Relaxed structures: BeCu2SiSe4

In BeCu2SiSe4, a fraction x of the Si atoms was replaced by Ge. Every composition used one cell of 16 atoms with 2 of these sites, and the atoms and the lattice relaxed.

BeCu2SiSe4 (Amm2), relaxed in PBEsol (Quantum ESPRESSO):
{"group": "Amm2", "cell": {"a": 3.771, "b": 7.488, "c": 10.976}, "sites": [["Be", "2a", 0, 0, 0.9904], ["Cu", "4e", 0.5, 0.2341, 0.7497], ["Se", "2b", 0.5, 0, 0.3715], ["Se", "2b", 0.5, 0, 0.8898], ["Se", "4d", 0, 0.2423, 0.1209], ["Si", "2a", 0, 0, 0.5072]]}

BeCu2SiSe4 (Amm2), relaxed in optPBE-vdW (VASP):
{"group": "Amm2", "cell": {"a": 3.831, "b": 7.621, "c": 11.342}, "sites": [["Be", "2a", 0, 0, 0.9899], ["Cu", "4e", 0.5, 0.2309, 0.7499], ["Se", "2b", 0.5, 0, 0.3736], ["Se", "2b", 0.5, 0, 0.8916], ["Se", "4d", 0, 0.2435, 0.119], ["Si", "2a", 0, 0, 0.5072]]}

Be2Cu4SiGeSe8 (Imm2), relaxed in PBEsol (Quantum ESPRESSO):
{"group": "Imm2", "cell": {"a": 7.524, "b": 7.603, "c": 11.005}, "sites": [["Be", "2a", 0, 0, 0.99], ["Be", "2b", 0, 0.5, 0.9932], ["Cu", "8e", 0.233, 0.2509, 0.7495], ["Ge", "2a", 0, 0, 0.5084], ["Se", "4c", 0.2321, 0.5, 0.127], ["Se", "4c", 0.2444, 0, 0.1196], ["Se", "4d", 0, 0.2511, 0.8903], ["Se", "4d", 0, 0.2579, 0.3668], ["Si", "2b", 0, 0.5, 0.5031]]}

Be2Cu4SiGeSe8 (Imm2), relaxed in optPBE-vdW (VASP):
{"group": "Imm2", "cell": {"a": 7.667, "b": 7.742, "c": 11.356}, "sites": [["Be", "2a", 0, 0, 0.9941], ["Be", "2b", 0, 0.5, 0.9895], ["Cu", "8e", 0.23, 0.2499, 0.7497], ["Ge", "2b", 0, 0.5, 0.5081], ["Se", "4c", 0.2317, 0, 0.1258], ["Se", "4c", 0.2463, 0.5, 0.1173], ["Se", "4d", 0, 0.2402, 0.3682], ["Se", "4d", 0, 0.2486, 0.8923], ["Si", "2a", 0, 0, 0.5022]]}

BeCu2GeSe4 (Amm2), relaxed in r2SCAN (VASP):
{"group": "Amm2", "cell": {"a": 3.833, "b": 7.623, "c": 11.16}, "sites": [["Be", "2a", 0, 0, 0.9908], ["Cu", "4e", 0.5, 0.2341, 0.7503], ["Ge", "2a", 0, 0, 0.5062], ["Se", "2b", 0.5, 0, 0.3653], ["Se", "2b", 0.5, 0, 0.8898], ["Se", "4d", 0, 0.237, 0.1237]]}

BeCu2GeSe4 (Amm2), relaxed in PBEsol (Quantum ESPRESSO):
{"group": "Amm2", "cell": {"a": 3.819, "b": 7.574, "c": 11.04}, "sites": [["Be", "2b", 0.5, 0, 0.9926], ["Cu", "4d", 0, 0.2329, 0.7497], ["Ge", "2b", 0.5, 0, 0.505], ["Se", "2a", 0, 0, 0.3617], ["Se", "2a", 0, 0, 0.8902], ["Se", "4e", 0.5, 0.234, 0.1255]]}

BeCu2GeSe4 (Amm2), relaxed in optPBE-vdW (VASP):
{"group": "Amm2", "cell": {"a": 3.891, "b": 7.729, "c": 11.374}, "sites": [["Be", "2b", 0.5, 0, 0.9929], ["Cu", "4d", 0, 0.2307, 0.7501], ["Ge", "2b", 0.5, 0, 0.5044], ["Se", "2a", 0, 0, 0.3626], ["Se", "2a", 0, 0, 0.8921], ["Se", "4e", 0.5, 0.2343, 0.1239]]}
